Relaxed structures from a DFT study of SiClI3 adsorbed on Si-terminated NbSi2(10-12)

They can include metastable forms and reference structures, such as a clean host or a free molecule. Learned potentials proposed many of the starting structures, and made any amorphous part.

A slab (ClI3Nb27Si61), relaxed in rev-vdW-DF2 with the first 45 atoms held:
92
Lattice="14.3393 0 0 -4.658 10.7008 0 0 0 27.5" pbc="T T F"
Si 10.837 1.617 6
Si 6.56 2.243 6.037
Si -0.275 5.184 6
Si 9.787 5.81 6.037
Si 2.952 8.751 6
Si -1.325 9.377 6.037
Si 13.782 0.504 6.487
Si 2.67 4.071 6.487
Si 5.897 7.638 6.487
Nb 8.364 0.541 6.881
Si 4.105 1.081 6.863
Nb 11.592 4.108 6.881
Si 7.332 4.648 6.863
Nb 0.479 7.674 6.881
Si 10.559 8.215 6.863
Nb 0.284 2.986 7.313
Nb 3.511 6.553 7.313
Nb 6.738 10.12 7.313
Nb 1.702 0.082 7.744
Nb 4.929 3.648 7.744
Nb 8.156 7.215 7.744
Si 9.119 3.031 7.763
Si -1.993 6.598 7.763
Si 1.234 10.165 7.763
Si 12.238 1.901 8.138
Si 1.126 5.468 8.138
Si 4.353 9.035 8.138
Si 6.803 2.023 8.588
Si 2.526 2.649 8.626
Si 10.03 5.59 8.588
Si 5.753 6.216 8.626
Si -1.082 9.157 8.588
Si 8.981 9.783 8.626
Si 9.748 0.911 9.076
Si -1.364 4.478 9.076
Si 1.863 8.045 9.076
Nb 4.331 0.947 9.47
Si 0.071 1.487 9.451
Nb 7.558 4.514 9.47
Si 3.298 5.054 9.451
Nb 10.785 8.081 9.47
Si 6.525 8.621 9.451
Nb 10.589 3.393 9.901
Nb -0.523 6.96 9.901
Nb 2.704 10.526 9.901
Nb 12.009 0.502 10.325
Si 5.078 3.414 10.322
Nb 0.892 4.06 10.313
Si 8.332 6.994 10.343
Nb 4.113 7.631 10.305
Si -2.805 10.566 10.32
Si 8.219 2.304 10.709
Si 11.439 5.872 10.748
Si 0.336 9.438 10.704
Si 12.835 3.1 11.195
Si 5.921 5.965 11.169
Si 1.723 6.634 11.176
Si 9.183 9.543 11.237
Si 4.949 10.209 11.191
Si 2.73 2.433 11.259
Si 5.708 1.322 11.711
Si 8.943 4.897 11.748
Si -2.165 8.474 11.668
Nb 0.312 1.382 12.026
Nb 3.533 4.949 12.035
Nb 6.741 8.502 12.033
Si 10.447 1.894 12.201
Si -0.646 5.46 12.215
Si 2.577 9.033 12.205
Nb 3.362 0.208 12.408
Nb 6.582 3.763 12.406
Nb 9.81 7.355 12.494
Nb 7.964 0.877 12.865
Nb 11.206 4.447 12.94
Si 4.386 7.339 12.939
Nb 0.088 8.027 12.864
Si 12.277 0.114 12.968
Si 1.162 3.798 12.95
Si 4.205 2.635 13.214
Si 7.263 6.195 13.15
Si -3.659 9.818 13.17
Si 12.72 2.398 13.527
Si -2.156 6.935 13.546
Si 8.893 3.252 13.588
Si 1.722 6.187 13.573
Si 4.864 9.686 13.585
Si 1.034 10.426 13.605
I 8.935 7.255 15.511
I 11.937 4.503 15.849
Si 10.886 6.566 17.036
Cl -2.105 8.118 17.247
I 9.99 5.95 19.247

A slab (ClI3Nb27Si61), relaxed in rev-vdW-DF2 with the first 45 atoms held:
92
Lattice="14.3393 0 0 -4.658 10.7008 0 0 0 27.5" pbc="T T F"
Si 10.837 1.617 6
Si 6.56 2.243 6.037
Si -0.275 5.184 6
Si 9.787 5.81 6.037
Si 2.952 8.751 6
Si -1.325 9.377 6.037
Si 13.782 0.504 6.487
Si 2.67 4.071 6.487
Si 5.897 7.638 6.487
Nb 8.364 0.541 6.881
Si 4.105 1.081 6.863
Nb 11.592 4.108 6.881
Si 7.332 4.648 6.863
Nb 0.479 7.674 6.881
Si 10.559 8.215 6.863
Nb 0.284 2.986 7.313
Nb 3.511 6.553 7.313
Nb 6.738 10.12 7.313
Nb 1.702 0.082 7.744
Nb 4.929 3.648 7.744
Nb 8.156 7.215 7.744
Si 9.119 3.031 7.763
Si -1.993 6.598 7.763
Si 1.234 10.165 7.763
Si 12.238 1.901 8.138
Si 1.126 5.468 8.138
Si 4.353 9.035 8.138
Si 6.803 2.023 8.588
Si 2.526 2.649 8.626
Si 10.03 5.59 8.588
Si 5.753 6.216 8.626
Si -1.082 9.157 8.588
Si 8.981 9.783 8.626
Si 9.748 0.911 9.076
Si -1.364 4.478 9.076
Si 1.863 8.045 9.076
Nb 4.331 0.947 9.47
Si 0.071 1.487 9.451
Nb 7.558 4.514 9.47
Si 3.298 5.054 9.451
Nb 10.785 8.081 9.47
Si 6.525 8.621 9.451
Nb 10.589 3.393 9.901
Nb -0.523 6.96 9.901
Nb 2.704 10.526 9.901
Nb 12.006 0.494 10.311
Si 5.088 3.438 10.316
Nb 0.896 4.065 10.314
Si 8.311 6.991 10.32
Nb 4.12 7.63 10.313
Si -2.802 10.562 10.322
Si 8.222 2.306 10.706
Si 11.447 5.873 10.71
Si 0.337 9.431 10.748
Si 12.842 3.073 11.183
Si 1.722 6.648 11.164
Si 9.188 9.567 11.247
Si 4.951 10.2 11.181
Si 2.729 2.438 11.251
Si 5.962 6.006 11.254
Si 5.726 1.357 11.661
Si 8.935 4.896 11.713
Si -2.15 8.471 11.705
Nb 0.313 1.382 12.037
Nb 3.548 4.951 12.025
Nb 6.767 8.516 12.039
Si 10.461 1.897 12.207
Si -0.647 5.449 12.205
Si 2.573 9.043 12.243
Nb 3.358 0.224 12.413
Nb 6.586 3.78 12.405
Nb 9.817 7.344 12.4
Si 12.281 0.189 12.947
Nb 7.973 0.896 12.866
Nb 11.191 4.438 12.859
Si 4.38 7.369 12.948
Si 1.17 3.765 12.952
Nb 0.106 8.012 12.96
Si 4.204 2.646 13.205
Si 7.427 6.202 13.216
Si -3.676 9.771 13.204
Si 1.755 6.124 13.528
Si -2.228 6.837 13.541
Si 12.747 2.525 13.567
Si 8.916 3.296 13.606
Si 4.935 9.748 13.579
Si 1.034 10.549 13.568
I 0.195 8.647 15.916
I -0.959 4.777 16.311
I 2.924 5.777 16.755
Si 0.595 6.476 17.2
Cl 0.353 6.885 19.205

A slab (ClI3Nb27Si61), relaxed in rev-vdW-DF2 with the first 45 atoms held:
92
Lattice="14.3393 0 0 -4.658 10.7008 0 0 0 27.5" pbc="T T F"
Si 10.837 1.617 6
Si 6.56 2.243 6.037
Si -0.275 5.184 6
Si 9.787 5.81 6.037
Si 2.952 8.751 6
Si -1.325 9.377 6.037
Si 13.782 0.504 6.487
Si 2.67 4.071 6.487
Si 5.897 7.638 6.487
Nb 8.364 0.541 6.881
Si 4.105 1.081 6.863
Nb 11.592 4.108 6.881
Si 7.332 4.648 6.863
Nb 0.479 7.674 6.881
Si 10.559 8.215 6.863
Nb 0.284 2.986 7.313
Nb 3.511 6.553 7.313
Nb 6.738 10.12 7.313
Nb 1.702 0.082 7.744
Nb 4.929 3.648 7.744
Nb 8.156 7.215 7.744
Si 9.119 3.031 7.763
Si -1.993 6.598 7.763
Si 1.234 10.165 7.763
Si 12.238 1.901 8.138
Si 1.126 5.468 8.138
Si 4.353 9.035 8.138
Si 6.803 2.023 8.588
Si 2.526 2.649 8.626
Si 10.03 5.59 8.588
Si 5.753 6.216 8.626
Si -1.082 9.157 8.588
Si 8.981 9.783 8.626
Si 9.748 0.911 9.076
Si -1.364 4.478 9.076
Si 1.863 8.045 9.076
Nb 4.331 0.947 9.47
Si 0.071 1.487 9.451
Nb 7.558 4.514 9.47
Si 3.298 5.054 9.451
Nb 10.785 8.081 9.47
Si 6.525 8.621 9.451
Nb 10.589 3.393 9.901
Nb -0.523 6.96 9.901
Nb 2.704 10.526 9.901
Nb 12.004 0.495 10.305
Si 5.086 3.429 10.317
Nb 0.894 4.062 10.31
Si 8.316 7.001 10.317
Nb 4.123 7.633 10.316
Si -2.805 10.557 10.317
Si 8.224 2.307 10.739
Si 11.45 5.872 10.707
Si 0.333 9.432 10.708
Si 2.727 2.437 11.242
Si 12.838 3.065 11.174
Si 1.726 6.634 11.183
Si 4.949 10.21 11.162
Si 5.954 6.006 11.255
Si 9.187 9.569 11.253
Si 5.73 1.337 11.711
Si 8.945 4.915 11.678
Si -2.182 8.463 11.715
Nb 0.312 1.385 12.04
Nb 3.541 4.951 12.037
Nb 6.771 8.517 12.03
Si 10.472 1.895 12.229
Si -0.648 5.46 12.212
Si 2.594 9.023 12.22
Nb 3.349 0.213 12.393
Nb 6.586 3.789 12.399
Nb 9.813 7.344 12.407
Si 12.286 0.231 12.931
Nb 7.985 0.888 12.95
Si 1.168 3.784 12.948
Nb 11.192 4.456 12.859
Nb 0.077 7.999 12.861
Si 4.394 7.338 12.96
Si 4.191 2.646 13.198
Si 7.438 6.203 13.208
Si -3.689 9.77 13.217
Si 4.986 9.718 13.528
Si 0.961 10.365 13.524
Si 12.83 2.628 13.574
Si 8.92 3.361 13.57
Si 1.677 6.141 13.578
Si -2.197 6.856 13.603
I 7.296 0.885 15.837
I 11.294 0.477 16.649
Si 9.241 1.629 17.393
I 9.555 4.068 17.371
Cl 8.753 1.013 19.301

A slab (ClI3Nb27Si61), relaxed in rev-vdW-DF2 with the first 45 atoms held:
92
Lattice="14.3393 0 0 -4.658 10.7008 0 0 0 27.5" pbc="T T F"
Si 10.837 1.617 6
Si 6.56 2.243 6.037
Si -0.275 5.184 6
Si 9.787 5.81 6.037
Si 2.952 8.751 6
Si -1.325 9.377 6.037
Si 13.782 0.504 6.487
Si 2.67 4.071 6.487
Si 5.897 7.638 6.487
Nb 8.364 0.541 6.881
Si 4.105 1.081 6.863
Nb 11.592 4.108 6.881
Si 7.332 4.648 6.863
Nb 0.479 7.674 6.881
Si 10.559 8.215 6.863
Nb 0.284 2.986 7.313
Nb 3.511 6.553 7.313
Nb 6.738 10.12 7.313
Nb 1.702 0.082 7.744
Nb 4.929 3.648 7.744
Nb 8.156 7.215 7.744
Si 9.119 3.031 7.763
Si -1.993 6.598 7.763
Si 1.234 10.165 7.763
Si 12.238 1.901 8.138
Si 1.126 5.468 8.138
Si 4.353 9.035 8.138
Si 6.803 2.023 8.588
Si 2.526 2.649 8.626
Si 10.03 5.59 8.588
Si 5.753 6.216 8.626
Si -1.082 9.157 8.588
Si 8.981 9.783 8.626
Si 9.748 0.911 9.076
Si -1.364 4.478 9.076
Si 1.863 8.045 9.076
Nb 4.331 0.947 9.47
Si 0.071 1.487 9.451
Nb 7.558 4.514 9.47
Si 3.298 5.054 9.451
Nb 10.785 8.081 9.47
Si 6.525 8.621 9.451
Nb 10.589 3.393 9.901
Nb -0.523 6.96 9.901
Nb 2.704 10.526 9.901
Nb 12.004 0.496 10.309
Si 5.086 3.433 10.317
Nb 0.895 4.063 10.309
Si 8.319 6.997 10.316
Nb 4.124 7.635 10.317
Si -2.807 10.556 10.314
Si 8.226 2.309 10.744
Si 11.449 5.873 10.705
Si 0.333 9.432 10.708
Si 4.951 10.202 11.143
Si 2.729 2.44 11.241
Si 12.839 3.057 11.155
Si 1.727 6.632 11.183
Si 5.956 6.005 11.256
Si 9.185 9.57 11.255
Si 5.736 1.343 11.697
Si 8.94 4.91 11.684
Si -2.183 8.463 11.714
Nb 0.313 1.383 12.043
Nb 3.542 4.949 12.039
Nb 6.773 8.513 12.025
Si 10.469 1.909 12.227
Si -0.645 5.461 12.214
Si 2.599 9.014 12.228
Nb 3.345 0.215 12.388
Nb 6.585 3.784 12.405
Nb 9.812 7.343 12.406
Si 12.271 0.257 12.938
Si 1.176 3.788 12.945
Nb 11.191 4.461 12.854
Nb 0.074 7.993 12.859
Nb 7.991 0.878 12.957
Si 4.406 7.349 12.953
Si 4.197 2.641 13.2
Si 7.436 6.203 13.212
Si -3.69 9.767 13.217
Si 5.044 9.748 13.518
Si 0.946 10.362 13.486
Si 12.892 2.691 13.555
Si 8.916 3.361 13.588
Si 1.68 6.145 13.581
Si -2.199 6.859 13.605
I 7.275 0.619 15.812
I 11.005 2.218 16.538
I 5.793 8.936 16.618
Si 9.455 0.435 17.25
Cl 9.016 0.444 19.27

A slab (ClI3Nb27Si61), relaxed in rev-vdW-DF2 with the first 45 atoms held:
92
Lattice="14.3393 0 0 -4.658 10.7008 0 0 0 27.5" pbc="T T F"
Si 10.837 1.617 6
Si 6.56 2.243 6.037
Si -0.275 5.184 6
Si 9.787 5.81 6.037
Si 2.952 8.751 6
Si -1.325 9.377 6.037
Si 13.782 0.504 6.487
Si 2.67 4.071 6.487
Si 5.897 7.638 6.487
Nb 8.364 0.541 6.881
Si 4.105 1.081 6.863
Nb 11.592 4.108 6.881
Si 7.332 4.648 6.863
Nb 0.479 7.674 6.881
Si 10.559 8.215 6.863
Nb 0.284 2.986 7.313
Nb 3.511 6.553 7.313
Nb 6.738 10.12 7.313
Nb 1.702 0.082 7.744
Nb 4.929 3.648 7.744
Nb 8.156 7.215 7.744
Si 9.119 3.031 7.763
Si -1.993 6.598 7.763
Si 1.234 10.165 7.763
Si 12.238 1.901 8.138
Si 1.126 5.468 8.138
Si 4.353 9.035 8.138
Si 6.803 2.023 8.588
Si 2.526 2.649 8.626
Si 10.03 5.59 8.588
Si 5.753 6.216 8.626
Si -1.082 9.157 8.588
Si 8.981 9.783 8.626
Si 9.748 0.911 9.076
Si -1.364 4.478 9.076
Si 1.863 8.045 9.076
Nb 4.331 0.947 9.47
Si 0.071 1.487 9.451
Nb 7.558 4.514 9.47
Si 3.298 5.054 9.451
Nb 10.785 8.081 9.47
Si 6.525 8.621 9.451
Nb 10.589 3.393 9.901
Nb -0.523 6.96 9.901
Nb 2.704 10.526 9.901
Nb 12.006 0.492 10.304
Si 5.083 3.419 10.326
Nb 0.894 4.058 10.31
Si 8.332 6.993 10.345
Nb 4.113 7.631 10.303
Si -2.804 10.553 10.326
Si 8.221 2.304 10.712
Si 11.439 5.872 10.724
Si 0.336 9.438 10.709
Si 12.833 3.064 11.182
Si 5.926 5.974 11.188
Si 1.726 6.638 11.178
Si 4.945 10.207 11.181
Si 2.727 2.426 11.257
Si 9.176 9.548 11.256
Si 5.709 1.324 11.709
Si 8.924 4.898 11.732
Si -2.188 8.451 11.719
Nb 0.307 1.38 12.036
Nb 3.533 4.948 12.036
Nb 6.743 8.514 12.023
Si 10.465 1.889 12.206
Si -0.624 5.441 12.189
Si 2.579 9.03 12.207
Nb 3.36 0.199 12.413
Nb 6.581 3.768 12.419
Nb 9.797 7.334 12.497
Si 12.264 0.197 12.943
Nb 7.966 0.88 12.866
Si 1.166 3.789 12.949
Nb 11.194 4.442 12.872
Si 4.395 7.354 12.934
Nb 0.09 8.02 12.861
Si 4.205 2.636 13.211
Si 7.279 6.223 13.171
Si -3.673 9.805 13.197
Si 12.796 2.569 13.575
Si 8.929 3.257 13.597
Si 1.713 6.175 13.573
Si -2.112 6.815 13.571
Si 4.915 9.721 13.58
Si 1.041 10.428 13.602
I 9.579 6.572 15.54
I 5.697 7.63 16.649
I 8.615 10.442 16.563
Si 8.093 8.077 17.014
Cl 8.576 7.627 18.967
